Relaxed point defects in Be4SSe3 (P-43m)

Each is one defect in a periodic cell, named by the atoms that it adds and removes. Nearby atoms may have rearranged, and its site needn't be the most stable one. Unless it was free, the lattice is the bulk crystal's, which may come from another functional.

S in place of one Be atom (Be31S9Se24, charge -4), loosely relaxed in r2SCAN:
64
Lattice="10.1776 0 0 0 10.1776 0 0 0 10.1776" pbc="T T T"
Se 7.663 2.536 0.015
S 5.068 5.086 0.014
Se 7.607 7.61 -0.001
Se 2.516 7.684 0.038
Se 2.501 2.513 0.066
Be 3.804 3.806 1.217
Be 6.317 6.318 1.226
Be 6.296 1.238 1.257
Be 8.955 3.929 1.276
Be 1.227 6.294 1.266
Be 3.937 8.961 1.284
Be 9.085 9.088 1.257
S 0.222 0.155 2.072
Se 7.565 5.111 2.546
Se 5.114 2.604 2.561
Se 2.595 5.114 2.564
Se 10.129 7.423 2.593
Se 5.112 7.571 2.551
Se 7.434 10.147 2.577
Se 10.137 2.954 2.687
Se 2.979 10.152 2.705
Be 9.272 1.05 3.474
Be 1.091 9.228 3.511
Be 4.017 1.247 3.932
Be 6.351 3.852 3.881
Be 1.244 3.984 3.918
Be 8.936 6.223 3.885
Be 3.855 6.345 3.884
Be 6.248 8.937 3.881
Se 2.574 2.57 5.109
Se 7.623 2.554 5.094
S 5.091 5.093 5.124
Se 2.552 7.626 5.097
Se 7.622 7.619 5.099
S 0.011 0.006 5.202
S 5.125 0.001 5.2
S 0.006 5.114 5.194
Be 1.244 1.24 6.34
Be 6.322 1.281 6.319
Be 8.925 3.833 6.319
Be 1.277 6.319 6.322
Be 6.324 6.326 6.349
Be 3.837 8.926 6.328
Be 8.951 8.948 6.339
Be 3.853 3.857 6.366
Se 2.574 0.013 7.626
Se 7.541 0.009 7.559
Se 0.008 2.582 7.618
Se 0.005 7.546 7.563
Se 5.083 2.558 7.67
Se 2.549 5.092 7.673
Se 7.618 5.077 7.655
Se 5.072 7.624 7.664
Be 8.9 1.225 8.79
Be 1.213 8.911 8.805
Be 8.936 6.335 8.939
Be 6.339 8.943 8.94
Be 3.8 1.288 9
Be 1.28 3.802 8.999
Be 6.327 3.838 8.983
Be 3.822 6.342 8.991
S 9.931 9.954 9.598
S 5.104 0.013 10.152
S 0.001 5.106 10.152

S in place of one Be atom (Be31S9Se24, charge +1, atomic moments summing to 0.7 μB), loosely relaxed in r2SCAN:
64
Lattice="10.1776 0 0 0 10.1776 0 0 0 10.1776" pbc="T T T"
Be 8.896 3.889 1.147
Be 6.328 1.232 1.232
Be 3.927 3.933 1.25
Be 1.235 6.337 1.232
Be 6.335 6.318 1.216
Be 3.886 8.889 1.188
Be 8.906 8.903 1.185
S 1.5 1.501 1.502
Se 5.081 2.536 2.536
Se 2.543 5.099 2.539
Se 7.635 5.076 2.538
Se 5.099 7.616 2.544
Se 10.162 7.632 2.532
Se 7.627 10.161 2.528
Se 10.082 2.678 2.678
Se 2.699 10.018 2.757
Be 6.322 3.84 3.84
Be 8.941 6.325 3.842
Be 6.336 8.928 3.847
Be 8.896 1.146 3.889
Be 3.927 1.25 3.933
Be 1.282 3.927 3.927
Be 3.86 6.316 3.852
Be 1.179 8.872 3.904
Se 2.543 2.539 5.099
Se 7.635 2.538 5.076
S 5.091 5.079 5.08
S 10.17 5.104 5.103
Se 2.548 7.614 5.099
Se 7.624 7.616 5.075
S 5.117 10.163 5.115
S 10.166 10.158 5.104
Be 1.235 1.232 6.337
Be 6.335 1.215 6.317
Be 8.941 3.842 6.324
Be 3.86 3.852 6.317
Be 1.231 6.32 6.32
Be 6.322 6.317 6.318
Be 3.85 8.933 6.334
Be 8.917 8.908 6.327
Se 5.1 2.544 7.617
Se 10.161 2.532 7.632
Se 2.549 5.1 7.615
Se 7.625 5.075 7.616
Se 5.075 7.626 7.626
Se 10.166 7.596 7.597
Se 2.528 10.166 7.637
Se 7.597 10.161 7.6
Be 3.886 1.188 8.889
Be 8.906 1.185 8.903
Be 6.336 3.847 8.929
Be 1.179 3.904 8.872
Be 3.85 6.334 8.934
Be 8.917 6.326 8.909
Be 1.186 8.909 8.91
Be 6.321 8.919 8.92
Se 2.699 2.757 10.018
S 9.99 10.005 10.006
Se 7.628 2.527 10.16
S 5.117 5.116 10.163
S 10.167 5.103 10.158
Se 2.529 7.638 10.167
Se 7.597 7.6 10.161
S 5.08 10.172 10.172

S in place of one Be atom (Be31S9Se24, charge -1, atomic moments summing to 0.7 μB), loosely relaxed in r2SCAN:
64
Lattice="10.1776 0 0 0 10.1776 0 0 0 10.1776" pbc="T T T"
S 5.072 0.016 0.03
Se 2.604 2.642 0.012
Se 7.616 2.561 0.003
S 5.092 5.128 0.007
S 10.175 5.097 0.014
Se 7.583 7.589 0.022
Se 2.505 7.682 0.03
Be 3.861 3.88 1.208
Be 6.322 6.299 1.25
Be 8.938 8.933 1.241
S 0.902 0.329 1.287
Be 6.319 1.243 1.254
Be 8.966 3.842 1.253
Be 1.228 6.326 1.261
Be 3.872 8.947 1.296
Se 7.637 0.013 2.551
Se 5.1 2.573 2.564
Se 10.153 2.611 2.619
Se 2.557 5.109 2.56
Se 7.635 5.08 2.555
Se 5.106 7.606 2.566
Se 10.172 7.613 2.582
Se 2.75 10.086 2.819
Be 6.336 8.942 3.85
Be 3.932 1.296 3.946
Be 8.95 1.268 3.854
Be 1.25 3.866 3.857
Be 6.339 3.856 3.864
Be 3.854 6.323 3.876
Be 8.944 6.301 3.857
Be 1.265 8.907 3.913
S 10.175 0.005 5.103
Se 2.551 2.573 5.125
Se 7.626 2.551 5.112
S 5.094 5.093 5.113
S 10.174 5.084 5.1
Se 7.623 7.624 5.089
S 5.115 10.175 5.131
Se 2.55 7.597 5.153
Be 1.232 1.245 6.338
Be 6.302 1.256 6.321
Be 8.945 3.857 6.329
Be 1.24 6.281 6.33
Be 6.319 6.332 6.345
Be 8.931 8.934 6.309
Be 3.852 3.87 6.362
Be 3.841 8.953 6.361
Se 5.087 2.555 7.643
Se 10.176 2.571 7.638
Se 7.622 5.087 7.641
Se 10.149 7.568 7.582
Se 7.558 10.166 7.577
Se 2.526 0.023 7.662
Se 2.542 5.108 7.656
Se 5.075 7.642 7.659
Be 8.816 1.302 8.811
Be 1.186 8.896 8.847
Be 3.816 1.31 8.995
Be 1.291 3.847 8.987
Be 6.305 3.868 8.953
Be 8.922 6.312 8.958
Be 3.828 6.352 8.971
Be 6.305 8.942 8.972
S 9.796 9.965 9.788

S in place of one Be atom (Be31S9Se24, charge -3, atomic moments summing to 0.7 μB), relaxed in r2SCAN:
64
Lattice="10.1776 0 0 0 10.1776 0 0 0 10.1776" pbc="T T T"
Se 2.529 2.539 0.045
Se 2.533 7.655 0.007
Be 6.277 1.249 1.224
Be 3.828 3.831 1.189
Be 8.945 3.922 1.229
Be 1.245 6.28 1.23
Be 6.331 6.327 1.211
Be 3.926 8.945 1.235
Be 9.093 9.098 1.225
S 0.134 0.111 2.447
Se 5.103 2.601 2.543
Se 2.594 5.109 2.545
Se 7.582 5.103 2.534
Se 5.105 7.581 2.536
Se 7.431 10.164 2.54
Se 10.152 2.875 2.599
Se 10.154 7.431 2.554
Se 2.889 10.151 2.62
Be 9.103 1.168 3.699
Be 1.177 9.098 3.714
Be 3.962 1.25 3.881
Be 6.349 3.845 3.854
Be 1.25 3.944 3.871
Be 8.929 6.248 3.862
Be 3.852 6.341 3.859
Be 6.261 8.929 3.856
S 5.11 0.003 5.149
Se 7.644 2.536 5.081
Se 2.552 2.552 5.089
S 0.006 5.105 5.145
S 5.094 5.09 5.095
Se 2.54 7.638 5.089
Se 7.63 7.631 5.084
S -0.001 10.174 5.333
Be 6.326 1.257 6.313
Be 3.852 3.85 6.329
Be 8.943 3.839 6.316
Be 1.26 6.321 6.317
Be 6.328 6.326 6.321
Be 3.842 8.94 6.323
Be 1.248 1.244 6.39
Be 8.934 8.93 6.393
Se 2.584 0.011 7.639
Se 7.553 0.001 7.596
Se 0.009 2.591 7.634
Se 5.086 2.556 7.636
Se 2.553 5.089 7.639
Se 7.623 5.085 7.631
Se 0 7.558 7.599
Se 5.085 7.627 7.635
Be 8.917 1.218 8.825
Be 1.212 8.924 8.839
Be 6.328 3.844 8.945
Be 3.838 6.335 8.949
Be 8.937 6.328 8.938
Be 6.329 8.94 8.941
Be 3.813 1.292 8.984
Be 1.289 3.815 8.983
S 10.055 10.071 9.77
S 5.095 0.011 10.139
S 0.004 5.102 10.139
Se 7.643 2.542 10.172
S 5.089 5.1 10.164
Se 7.629 7.633 10.175

Se in place of one Be atom (Be31S8Se25, charge +2), loosely relaxed in r2SCAN:
64
Lattice="10.1776 0 0 0 10.1776 0 0 0 10.1776" pbc="T T T"
Se 2.533 7.648 0
Be 8.885 3.91 1.145
Be 6.331 1.238 1.237
Be 1.237 6.342 1.236
Be 6.33 6.312 1.222
Be 3.917 8.886 1.183
Be 8.853 8.86 1.235
Se 1.291 1.258 1.259
Be 3.946 3.944 1.296
Se 2.546 5.108 2.545
Se 7.641 5.087 2.549
Se 10.173 7.646 2.539
Se 7.623 10.165 2.539
Se 5.103 2.551 2.552
Se 5.103 7.617 2.553
Se 10.075 2.666 2.664
Se 2.729 10.047 2.748
Be 8.945 6.333 3.85
Be 8.888 1.145 3.909
Be 3.946 1.296 3.945
Be 1.317 3.925 3.926
Be 6.333 3.857 3.858
Be 3.867 6.32 3.863
Be 1.189 8.882 3.919
Be 6.336 8.926 3.858
Se 2.549 2.546 5.109
Se 7.641 2.548 5.087
S 5.094 5.087 5.088
S 10.176 5.092 5.09
Se 2.556 7.622 5.103
Se 7.629 7.621 5.081
S 5.108 10.164 5.111
S 10.176 10.169 5.107
Be 1.238 1.237 6.341
Be 6.329 1.222 6.311
Be 8.946 3.85 6.332
Be 3.868 3.863 6.323
Be 1.24 6.313 6.314
Be 6.327 6.321 6.322
Be 3.853 8.936 6.341
Be 8.923 8.912 6.318
Se 2.531 -0.001 7.648
Se 10.171 2.537 7.645
Se 5.105 2.553 7.619
Se 2.557 5.104 7.624
Se 7.63 5.081 7.621
Se 5.079 7.629 7.627
Se 10.162 7.594 7.595
Se 7.59 10.154 7.59
Be 3.915 1.183 8.885
Be 8.852 1.234 8.86
Be 1.188 3.918 8.879
Be 6.336 3.86 8.927
Be 3.855 6.342 8.935
Be 8.924 6.316 8.913
Be 1.224 8.874 8.875
Be 6.317 8.919 8.919
Se 2.727 2.749 10.047
S 9.911 9.965 9.965
S 5.096 -0.001 10.176
Se 7.623 2.539 10.164
S 0 5.103 10.169
S 5.106 5.112 10.166
Se 7.592 7.59 10.154

Be in place of one S atom (Be33S7Se24, charge +4), relaxed in r2SCAN:
64
Lattice="10.1776 0 0 0 10.1776 0 0 0 10.1776" pbc="T T T"
S 5.079 0.045 0.043
S 0.035 5.084 0.04
S 5.089 5.098 0.011
Se 7.649 7.65 0.032
Se 7.623 2.59 0.06
Se 2.58 7.632 0.057
Be 6.302 1.266 1.265
Be 3.874 3.875 1.266
Be 8.967 3.886 1.263
Be 1.26 6.304 1.258
Be 3.881 8.972 1.259
Be 6.183 6.189 1.379
Be 1.598 1.602 1.601
Be 8.642 8.648 1.689
Se 7.623 0.062 2.59
Se 5.1 2.572 2.572
Se 10.169 2.577 2.576
Se 2.564 5.108 2.568
Se 7.653 5.109 2.568
Se 0.052 7.63 2.585
Se 5.097 7.663 2.566
Se 2.569 10.176 2.576
Be 3.873 1.266 3.874
Be 8.968 1.263 3.886
Be 1.267 3.872 3.871
Be 6.331 3.877 3.876
Be 3.876 6.327 3.874
Be 8.961 6.325 3.884
Be 1.259 8.969 3.884
Be 6.324 8.962 3.884
S 0.035 0.041 5.085
S 5.088 0.011 5.096
Se 2.564 2.568 5.107
Se 7.652 2.569 5.108
S 0.012 5.093 5.092
S 5.109 5.114 5.114
Se 2.564 7.661 5.103
Se 7.645 7.652 5.101
Be 6.182 1.381 6.186
Be 1.383 6.183 6.181
Be 8.992 8.979 6.167
Be 1.26 1.26 6.305
Be 3.875 3.874 6.327
Be 8.96 3.885 6.324
Be 6.339 6.336 6.337
Be 3.883 8.961 6.327
Se 7.647 0.033 7.65
Se 2.581 0.057 7.631
Se 0.051 2.586 7.63
Se 0.035 7.641 7.642
Se 5.099 2.567 7.661
Se 2.564 5.106 7.659
Se 7.646 5.099 7.651
Se 5.099 7.652 7.651
Be 8.641 1.688 8.647
Be 1.691 8.634 8.633
Be 8.602 8.607 8.604
Be 3.881 1.261 8.97
Be 1.26 3.884 8.967
Be 6.324 3.886 8.961
Be 8.991 6.167 8.979
Be 3.884 6.328 8.96
Be 6.163 8.989 8.99
Se 2.57 2.578 10.176

Be in place of one S atom (Be33S7Se24, charge -2), loosely relaxed in r2SCAN:
64
Lattice="10.1776 0 0 0 10.1776 0 0 0 10.1776" pbc="T T T"
S 5.104 0.015 0.012
S 0.01 5.099 0.003
S 5.106 5.135 0.002
Se 7.734 7.709 0.036
Be 0.001 0.835 0.847
Be 6.341 1.247 1.247
Be 3.837 3.825 1.18
Be 8.912 3.866 1.237
Be 1.242 6.347 1.232
Be 6.363 6.369 1.234
Be 3.823 8.962 1.265
Be 9.086 9.081 1.413
Se 5.082 2.549 2.548
Se 10.104 2.46 2.459
Se 2.548 5.074 2.527
Se 5.094 7.632 2.547
Se 2.53 10.174 2.536
Se 7.631 5.114 2.558
Se 0.03 7.606 2.621
Se 7.567 10.172 2.634
Be 3.835 1.181 3.821
Be 1.242 3.763 3.762
Be 6.329 3.844 3.845
Be 3.862 6.311 3.838
Be 8.912 1.239 3.866
Be 8.969 6.315 3.868
Be 1.31 8.944 3.85
Be 6.296 8.936 3.897
S 0.023 5.028 5.025
S 0.01 0.005 5.099
S 5.104 0.001 5.131
Se 2.547 2.526 5.071
Se 7.631 2.559 5.117
S 5.106 5.092 5.093
Se 2.588 7.616 5.099
Se 7.645 7.638 5.108
Be 1.243 1.233 6.349
Be 3.861 3.837 6.31
Be 8.971 3.87 6.315
Be 1.27 6.26 6.261
Be 6.345 6.343 6.342
Be 6.359 1.235 6.366
Be 8.984 8.935 6.351
Be 3.873 8.956 6.351
Se 0.056 7.549 7.547
Se 0.027 2.619 7.607
Se 5.095 2.55 7.632
Se 2.589 5.099 7.617
Se 7.645 5.109 7.637
Se 2.565 10.171 7.626
Se 7.732 0.04 7.705
Se 5.131 7.663 7.662
Be 1.309 3.85 8.942
Be 6.297 3.9 8.937
Be 8.985 6.352 8.932
Be 1.244 8.901 8.902
Be 3.823 1.267 8.959
Be 3.873 6.353 8.956
Be 6.386 8.978 8.975
Be 9.085 1.411 9.083
Be 9.756 9.729 9.73
Se 2.534 2.541 10.172
Se 7.567 2.634 10.171
Se 2.565 7.626 10.173

Be in place of one S atom (Be33S7Se24, charge -4), loosely relaxed in r2SCAN:
64
Lattice="10.1776 0 0 0 10.1776 0 0 0 10.1776" pbc="T T T"
Se 2.587 2.577 0.008
Se 2.535 7.641 0.004
Se 7.601 7.593 0.006
Be 10.098 0.089 0.094
Be 1.183 1.139 1.119
Be 9.047 8.997 1.109
Be 6.399 1.216 1.211
Be 8.961 3.78 1.21
Be 3.868 3.854 1.207
Be 1.238 6.35 1.229
Be 6.323 6.312 1.206
Be 3.827 8.939 1.228
Se 5.105 2.539 2.537
Se 7.637 5.075 2.535
Se 7.62 10.137 2.549
Se 2.584 0.016 2.565
Se 0.041 2.559 2.55
Se 2.552 5.089 2.552
Se 5.089 7.628 2.552
Se 10.164 7.596 2.565
Be 3.867 1.208 3.846
Be 8.965 1.213 3.769
Be 6.341 3.838 3.833
Be 3.844 6.335 3.849
Be 8.972 6.31 3.844
Be 1.234 8.946 3.799
Be 1.201 3.861 3.853
Be 6.318 8.979 3.851
S 0.001 -0.001 5.082
Se 7.637 2.536 5.07
Se 2.551 2.555 5.083
S 0.004 5.105 5.1
S 5.09 5.088 5.088
Se 2.539 7.641 5.095
Se 7.624 7.626 5.076
S 5.073 10.175 5.097
Be 6.326 1.203 6.304
Be 3.842 3.85 6.333
Be 8.971 3.851 6.303
Be 6.329 6.338 6.33
Be 1.191 6.353 6.343
Be 3.828 8.988 6.344
Be 1.242 1.235 6.355
Be 8.941 8.934 6.352
Se 7.606 0.015 7.594
Se 5.097 2.552 7.617
Se 10.158 2.572 7.592
Se 2.538 5.107 7.631
Se 7.623 5.082 7.617
Se 0.001 7.643 7.639
Se 5.07 7.637 7.63
Se 2.533 10.172 7.64
Be 3.822 1.234 8.925
Be 1.238 3.806 8.931
Be 8.941 6.354 8.926
Be 6.368 8.939 8.931
Be 9.049 1.124 9.012
Be 6.316 3.861 8.969
Be 3.826 6.35 8.982
Be 1.026 9.141 9.156
Se 7.618 2.56 10.131
S 5.097 0.002 10.165
S -0.001 5.079 10.163
S 5.072 5.106 10.171

Be in place of one S atom (Be33S7Se24, charge +3, atomic moments summing to 0.4 μB), relaxed in r2SCAN:
64
Lattice="10.1776 0 0 0 10.1776 0 0 0 10.1776" pbc="T T T"
S 5.086 0.023 0.022
Se 7.636 2.564 0.04
S 0.015 5.094 0.02
S 5.094 5.1 0.006
Se 2.561 7.638 0.037
Be 8.959 3.878 1.245
Be 1.25 6.316 1.249
Be 3.875 8.961 1.244
Be 6.315 1.253 1.252
Be 3.875 3.875 1.26
Be 6.218 6.223 1.352
Be 8.742 8.747 1.496
Be 1.577 1.581 1.58
Se 7.636 0.04 2.563
Se 5.099 2.561 2.56
Se 10.168 2.575 2.575
Se 2.554 5.104 2.558
Se 7.646 5.102 2.559
Se 0.03 7.641 2.56
Se 5.093 7.655 2.56
Se 2.565 10.173 2.573
Be 8.959 1.246 3.878
Be 3.875 1.261 3.874
Be 1.259 3.876 3.875
Be 6.327 3.868 3.867
Be 3.866 6.326 3.865
Be 8.95 6.333 3.868
Be 1.241 8.958 3.877
Be 6.333 8.955 3.867
S 0.015 0.021 5.093
S 5.094 0.007 5.098
Se 2.554 2.558 5.104
Se 7.646 2.56 5.101
S 0.005 5.1 5.099
S 5.101 5.107 5.106
Se 7.638 7.645 5.093
Se 2.554 7.654 5.099
Be 6.217 1.352 6.222
Be 1.355 6.219 6.218
Be 8.96 8.957 6.226
Be 1.25 1.25 6.315
Be 3.866 3.866 6.325
Be 8.95 3.869 6.332
Be 6.335 6.332 6.331
Be 3.871 8.95 6.33
Se 2.561 0.037 7.637
Se 0.031 2.561 7.64
Se 7.638 5.093 7.644
Se 5.09 7.641 7.641
Se 10.171 7.647 7.647
Se 7.635 10.173 7.641
Se 5.093 2.56 7.654
Se 2.554 5.099 7.653
Be 8.741 1.498 8.746
Be 1.517 8.734 8.733
Be 3.871 6.331 8.949
Be 3.876 1.244 8.96
Be 1.24 3.877 8.958
Be 6.333 3.868 8.954
Be 8.96 6.226 8.957
Be 6.219 8.96 8.96
Be 8.953 8.969 8.969
Se 2.565 2.574 10.172
Se 7.636 7.641 10.171

Be in place of one S atom (Be33S7Se24, charge -1, atomic moments summing to 0.6 μB), relaxed in r2SCAN:
64
Lattice="10.1776 0 0 0 10.1776 0 0 0 10.1776" pbc="T T T"
Se 2.399 2.407 0.035
Se 7.76 7.765 0.041
Be 6.336 1.236 1.212
Be 3.784 3.788 1.204
Be 8.925 3.825 1.21
Be 1.241 6.341 1.205
Be 6.371 6.376 1.202
Be 3.822 8.92 1.203
Be 0.898 0.93 1.487
Be 9.231 9.262 1.484
Se 5.07 2.537 2.518
Se 2.53 5.079 2.521
Se 7.625 5.095 2.514
Se 5.084 7.63 2.519
Se 7.605 0.043 2.608
Se 10.121 2.558 2.606
Se 0.033 7.623 2.591
Se 2.537 10.127 2.589
Be 3.841 1.226 3.832
Be 1.228 3.848 3.843
Be 6.306 3.858 3.821
Be 3.855 6.307 3.825
Be 8.936 6.319 3.834
Be 6.309 8.938 3.841
Be 8.893 1.271 3.913
Be 1.27 8.892 3.908
Se 2.548 2.548 5.072
Se 7.578 2.582 5.118
S 5.082 5.083 5.082
S 10.169 5.083 5.059
Se 2.574 7.586 5.113
Se 7.612 7.618 5.065
S 5.077 10.175 5.061
S 10.165 10.169 5.095
Be 1.241 1.229 6.308
Be 6.277 1.234 6.317
Be 3.841 3.844 6.33
Be 8.93 3.885 6.314
Be 1.232 6.274 6.312
Be 6.324 6.323 6.33
Be 3.886 8.931 6.31
Be 8.931 8.917 6.312
Se 10.169 2.575 7.565
Se 0.003 7.584 7.561
Se 5.103 7.626 7.65
Se 2.579 10.164 7.557
Se 7.587 10.17 7.567
Se 5.05 2.54 7.652
Se 2.535 5.058 7.653
Se 7.621 5.105 7.652
Be 8.924 1.238 8.774
Be 1.226 8.939 8.778
Be 3.793 1.212 8.949
Be 6.313 3.846 8.947
Be 3.851 6.312 8.949
Be 8.946 6.371 8.946
Be 1.217 3.8 8.952
Be 6.365 8.94 8.952
Be 0.012 10.156 9.943
Se 7.635 2.525 10.133
Se 2.525 7.636 10.124
S 5.079 5.079 10.175
S 10.164 5.088 10.175
S 5.079 10.171 10.175

Be in place of one S atom (Be33S7Se24, charge -3, atomic moments summing to 0.6 μB), loosely relaxed in r2SCAN:
64
Lattice="10.1776 0 0 0 10.1776 0 0 0 10.1776" pbc="T T T"
Be 0.009 0.03 0.047
Se 7.581 2.594 0.004
Se 2.581 7.595 0.015
Be 1.235 1.233 1.041
Be 8.959 8.969 0.994
Be 6.357 1.228 1.238
Be 8.951 3.817 1.236
Be 3.87 3.868 1.22
Be 1.233 6.344 1.241
Be 6.316 6.313 1.219
Be 3.832 8.944 1.24
Se 2.558 0.033 2.537
Se 0.037 2.553 2.53
Se 10.146 7.628 2.528
Se 7.628 10.141 2.522
Se 5.082 2.547 2.554
Se 2.545 5.087 2.557
Se 7.634 5.096 2.55
Se 5.092 7.634 2.555
Be 8.958 1.219 3.778
Be 6.341 3.839 3.842
Be 3.843 6.336 3.849
Be 8.967 6.337 3.849
Be 1.222 8.955 3.789
Be 3.844 1.214 3.855
Be 1.207 3.845 3.856
Be 6.336 8.973 3.851
S 5.082 -0.001 5.093
S 10.173 0.003 5.082
Se 2.533 2.543 5.101
Se 7.645 2.532 5.069
S 0.002 5.097 5.092
S 5.089 5.088 5.084
Se 2.528 7.649 5.071
Se 7.634 7.644 5.095
Be 6.341 1.209 6.313
Be 3.843 3.845 6.324
Be 8.969 3.834 6.314
Be 6.332 6.334 6.321
Be 1.205 6.35 6.324
Be 3.824 8.973 6.325
Be 1.229 1.226 6.372
Be 8.949 8.946 6.367
Se 7.623 0.024 7.638
Se 5.097 2.548 7.616
Se 10.147 2.547 7.644
Se 2.537 5.101 7.619
Se 7.627 5.077 7.614
Se 0.014 7.632 7.644
Se 5.072 7.636 7.616
Se 2.539 10.158 7.65
Be 3.834 1.233 8.923
Be 1.235 3.828 8.927
Be 8.942 6.338 8.919
Be 6.341 8.94 8.922
Be 6.311 3.865 8.953
Be 3.847 6.328 8.953
Be 8.958 1.189 9.156
Be 1.171 8.988 9.162
S 5.09 0.002 10.172
Se 2.607 2.605 10.164
S 5.082 5.101 10.172
S 10.174 5.086 10.172
Se 7.577 7.577 10.155

Be in place of one Se atom (Be33S8Se23, charge +2), relaxed in r2SCAN:
64
Lattice="10.1776 0 0 0 10.1776 0 0 0 10.1776" pbc="T T T"
S 5.081 0 0.004
Se 7.655 2.52 0.012
Se 2.516 2.559 0.047
S 0.025 5.067 0.028
S 5.094 5.096 0.025
Se 2.552 7.639 0.023
Se 7.636 7.624 -0.001
S 10.127 0.065 0.066
Be 6.251 1.232 1.233
Be 3.862 3.843 1.25
Be 8.992 3.845 1.23
Be 1.236 6.333 1.245
Be 8.945 8.859 1.237
Be 1.218 1.298 1.294
Be 6.364 6.311 1.252
Be 3.842 8.966 1.253
Be 9.087 1.43 1.43
Se 7.658 0.011 2.524
Se 2.542 5.092 2.548
Se 5.106 7.646 2.546
Se 2.511 0.049 2.558
Se 5.097 2.556 2.558
Se 7.701 5.051 2.553
Se 0.018 7.639 2.557
Be 3.86 1.248 3.844
Be 8.96 6.338 3.846
Be 8.985 1.225 3.855
Be 6.357 3.855 3.854
Be 3.879 6.339 3.875
Be 1.263 8.943 3.858
Be 6.258 8.887 3.948
Be 1.451 4.097 4.099
S 0.025 0.024 5.065
S 5.094 0.027 5.099
Se 2.541 2.546 5.094
Se 7.697 2.552 5.053
S 0.004 5.118 5.122
S 5.115 5.091 5.092
Se 2.563 7.646 5.101
Se 7.649 7.64 5.092
Be 1.235 1.242 6.333
Be 6.364 1.252 6.317
Be 8.959 3.843 6.341
Be 3.878 3.874 6.34
Be 6.336 6.334 6.334
Be 3.868 8.946 6.337
Be 8.954 8.956 6.315
Be 1.271 6.357 6.36
Se 2.553 0.023 7.64
Se 5.103 2.546 7.648
Se 0.021 2.556 7.64
Se 2.562 5.097 7.649
Se 7.647 5.09 7.64
Se 0.002 7.646 7.65
Se 5.096 7.639 7.64
Se 7.637 10.174 7.626
Be 8.944 1.237 8.86
Be 1.261 3.858 8.948
Be 6.261 3.945 8.889
Be 3.867 6.336 8.947
Be 1.353 8.855 8.855
Be 6.329 8.937 8.939
Be 3.844 1.25 8.968
Be 8.952 6.312 8.958

Be in place of one Se atom (Be33S8Se23, charge +4), loosely relaxed in r2SCAN:
64
Lattice="10.1776 0 0 0 10.1776 0 0 0 10.1776" pbc="T T T"
S 5.101 0.019 0.021
Se 2.554 2.589 0.019
Se 7.691 2.567 0.024
S 5.097 5.109 0.039
Se 2.583 7.64 0.034
Se 7.642 7.642 0.013
S 10.146 0.072 0.071
Be 1.591 0.992 0.994
Be 8.74 4.245 0.988
Be 8.713 1.059 1.06
Be 6.198 1.267 1.27
Be 3.876 3.861 1.27
Be 6.341 6.349 1.257
Be 1.262 6.354 1.26
Be 8.977 8.781 1.281
Be 3.884 8.953 1.257
Se 2.541 5.092 2.549
Se 2.555 0.019 2.591
Se 7.692 0.022 2.568
Se 5.093 2.576 2.577
Se 7.666 5.104 2.591
Se 0.045 7.624 2.586
Se 5.096 7.643 2.559
Be 3.877 1.269 3.864
Be 6.323 3.866 3.869
Be 3.872 6.334 3.88
Be 8.973 6.358 3.875
Be 1.268 8.918 3.874
Be 6.173 8.811 4.028
Be 8.741 0.985 4.247
Be 1.502 4.154 4.156
S 5.097 0.038 5.111
Se 2.542 2.548 5.094
Se 7.667 2.588 5.106
S 0.001 5.123 5.126
S 5.111 5.102 5.102
Se 2.572 7.649 5.11
Se 7.652 7.649 5.11
S 0.049 10.161 5.14
Be 3.873 3.879 6.335
Be 1.28 6.348 6.35
Be 6.332 6.343 6.344
Be 3.883 8.943 6.343
Be 1.263 1.258 6.354
Be 6.341 1.257 6.351
Be 8.972 3.872 6.361
Be 8.951 8.931 6.366
Se 2.582 0.032 7.641
Se 7.641 0.011 7.642
Se 0.047 2.583 7.626
Se 5.095 2.557 7.645
Se 2.573 5.108 7.65
Se 0.015 7.636 7.637
Se 7.652 5.11 7.651
Se 5.109 7.652 7.654
Be 1.478 8.736 8.738
Be 8.977 1.279 8.782
Be 6.173 4.026 8.812
Be 1.268 3.873 8.919
Be 3.883 6.341 8.945
Be 8.953 6.365 8.934
Be 3.884 1.254 8.955
Be 6.335 8.948 8.95
S 0.049 5.139 10.164

Be in place of one Se atom (Be33S8Se23, charge -2), loosely relaxed in r2SCAN:
64
Lattice="10.1776 0 0 0 10.1776 0 0 0 10.1776" pbc="T T T"
S 5.139 0.015 0.017
Se 7.644 7.647 0.011
Se 7.749 2.579 0.086
Be 1.174 1.174 1.176
Be 3.819 3.855 1.247
Be 1.312 6.322 1.237
Be 6.308 6.342 1.231
Be 3.879 8.96 1.247
Be 8.982 8.969 1.235
Be 6.404 1.263 1.263
Be 9.221 3.989 1.436
Be 9.978 2.218 2.222
Se 5.101 2.544 2.545
Se 2.517 5.048 2.528
Se 7.597 5.14 2.536
Se 0.013 7.634 2.547
Se 5.111 7.66 2.543
Se 2.553 10.168 2.514
Se 7.751 0.087 2.58
Be 0.044 3.559 3.576
Be 3.833 6.277 3.785
Be 8.884 6.36 3.845
Be 1.255 8.954 3.838
Be 6.366 8.999 3.833
Be 3.817 1.247 3.854
Be 6.341 3.847 3.85
Be 9.219 1.43 3.992
Se 2.511 2.527 5.046
Se 7.597 2.532 5.143
S 5.089 5.081 5.08
S 10.035 5.063 5.066
Se 2.55 7.602 5.065
Se 7.614 7.67 5.1
S 5.089 10.176 5.083
S 0.045 10.145 5.159
Be 1.309 1.235 6.322
Be 6.306 1.23 6.344
Be 3.831 3.786 6.274
Be 1.234 6.251 6.254
Be 6.321 6.316 6.318
Be 3.859 8.924 6.303
Be 8.963 8.939 6.339
Be 8.884 3.844 6.363
Se 7.644 0.01 7.647
Se 0.012 2.545 7.635
Se 2.55 5.061 7.604
Se 0.019 7.578 7.58
Se 5.094 7.631 7.633
Se 2.587 10.16 7.642
Se 5.108 2.542 7.66
Se 7.615 5.1 7.673
Be 3.859 6.302 8.924
Be 8.965 6.337 8.943
Be 1.265 8.883 8.884
Be 6.347 8.946 8.947
Be 3.878 1.245 8.961
Be 8.981 1.234 8.97
Be 1.255 3.836 8.957
Be 6.366 3.831 8.999
S 0.036 10.078 10.079
Se 2.553 2.513 10.17
S 5.09 5.082 10.176
S 0.046 5.156 10.15
Se 2.589 7.641 10.16
